Relaxed surfaces of Y2Zr2N3 (R-3m)

Miller indices refer to the conventional cell with roughly a = 3.4 Å, c = 33.5 Å. A slab's termination, or an adsorbate's site, needn't be the most stable one. Unless it was free, the lattice is the bulk crystal's, which may come from another functional.

A (0001) slab (3 N, 2 Y and 2 Zr atoms), relaxed in RPBE:
7
Lattice="3.3362 0 0 -1.6681 2.8893 0 0 0 23.3222" pbc="T T F"
Y 0 0 7.617
N 1.668 0.963 9.08
Zr 0 1.926 10.304
N 0 0 11.661
Zr 1.668 0.963 13.018
N 0 1.926 14.242
Y 0 0 15.705

A (0001) slab with H added as an adsorbate (1 H, 12 N, 8 Y and 8 Zr atoms), relaxed in RPBE with the first 16 atoms held:
29
Lattice="6.6725 0 0 -3.3362 5.7785 0 0 0 23.3222" pbc="T T F"
Y 0 0 6.367
Y 3.336 0 6.367
Y -1.668 2.889 6.367
Y 1.668 2.889 6.367
N 1.668 0.963 7.83
N 5.004 0.963 7.83
N 0 3.852 7.83
N 3.336 3.852 7.83
Zr 0 1.926 9.054
Zr 3.336 1.926 9.054
Zr -1.668 4.815 9.054
Zr 1.668 4.815 9.054
N 0 0 10.411
N 3.336 0 10.411
N -1.668 2.889 10.411
N 1.668 2.889 10.411
Zr 1.668 0.963 11.75
Zr 5.004 0.955 11.763
Zr 0.007 3.856 11.763
Zr 3.329 3.856 11.763
N 0.005 1.923 12.991
N 3.331 1.923 12.991
N -1.668 4.821 12.991
N 1.668 4.815 12.998
Y -1.668 2.889 14.43
Y 0.012 0.007 14.451
Y 3.324 0.007 14.451
Y 1.668 2.875 14.451
H 1.668 0.963 15.576

A (0001) slab with H added as an adsorbate (1 H, 12 N, 8 Y and 8 Zr atoms), relaxed in RPBE with the first 16 atoms held:
29
Lattice="6.6725 0 0 -3.3362 5.7785 0 0 0 23.3222" pbc="T T F"
Y 0 0 6.367
Y 3.336 0 6.367
Y -1.668 2.889 6.367
Y 1.668 2.889 6.367
N 1.668 0.963 7.83
N 5.004 0.963 7.83
N 0 3.852 7.83
N 3.336 3.852 7.83
Zr 0 1.926 9.054
Zr 3.336 1.926 9.054
Zr -1.668 4.815 9.054
Zr 1.668 4.815 9.054
N 0 0 10.411
N 3.336 0 10.411
N -1.668 2.889 10.411
N 1.668 2.889 10.411
Zr 1.666 0.965 11.756
Zr 5.007 0.965 11.756
Zr 0 3.849 11.756
Zr 3.336 3.852 11.772
N 0 1.926 12.977
N 3.336 1.939 12.994
N -1.679 4.809 12.994
N 1.679 4.809 12.994
Y 3.336 0 14.404
Y 0 0.045 14.478
Y -1.629 2.867 14.478
Y 1.629 2.867 14.478
H 0 1.926 15.739

A (0001) slab with OH added as an adsorbate (1 H, 12 N, 1 O, 8 Y and 8 Zr atoms), relaxed in RPBE with the first 16 atoms held:
30
Lattice="6.6725 0 0 -3.3362 5.7785 0 0 0 23.3222" pbc="T T F"
Y 0 0 6.367
Y 3.336 0 6.367
Y -1.668 2.889 6.367
Y 1.668 2.889 6.367
N 1.668 0.963 7.83
N 5.004 0.963 7.83
N 0 3.852 7.83
N 3.336 3.852 7.83
Zr 0 1.926 9.054
Zr 3.336 1.926 9.054
Zr -1.668 4.815 9.054
Zr 1.668 4.815 9.054
N 0 0 10.411
N 3.336 0 10.411
N -1.668 2.889 10.411
N 1.668 2.889 10.411
Zr 1.654 0.971 11.755
Zr 5.018 0.971 11.755
Zr 0 3.837 11.756
Zr 3.336 3.852 11.765
N 0 1.926 13.016
N 3.336 1.933 13
N -1.674 4.812 13
N 1.674 4.812 13
Y 3.336 0 14.394
Y 1.676 2.894 14.463
Y 4.996 2.894 14.463
Y 3.336 5.769 14.463
O 3.336 3.852 15.847
H 3.336 3.853 16.817

A (0001) slab with OH added as an adsorbate (1 H, 12 N, 1 O, 8 Y and 8 Zr atoms), relaxed in RPBE with the first 16 atoms held:
30
Lattice="6.6725 0 0 -3.3362 5.7785 0 0 0 23.3222" pbc="T T F"
Y 0 0 6.367
Y 3.336 0 6.367
Y -1.668 2.889 6.367
Y 1.668 2.889 6.367
N 1.668 0.963 7.83
N 5.004 0.963 7.83
N 0 3.852 7.83
N 3.336 3.852 7.83
Zr 0 1.926 9.054
Zr 3.336 1.926 9.054
Zr -1.668 4.815 9.054
Zr 1.668 4.815 9.054
N 0 0 10.411
N 3.336 0 10.411
N -1.668 2.889 10.411
N 1.668 2.889 10.411
Zr 1.668 0.963 11.756
Zr 5.004 0.963 11.756
Zr 0 3.853 11.756
Zr 3.336 3.852 11.778
N 0 1.926 12.992
N 3.336 1.938 12.988
N -1.678 4.81 12.988
N 1.678 4.81 12.988
Y 3.336 0 14.373
Y 0 0.032 14.488
Y -1.641 2.874 14.488
Y 1.641 2.874 14.488
O 0 1.927 15.904
H 0 1.927 16.874
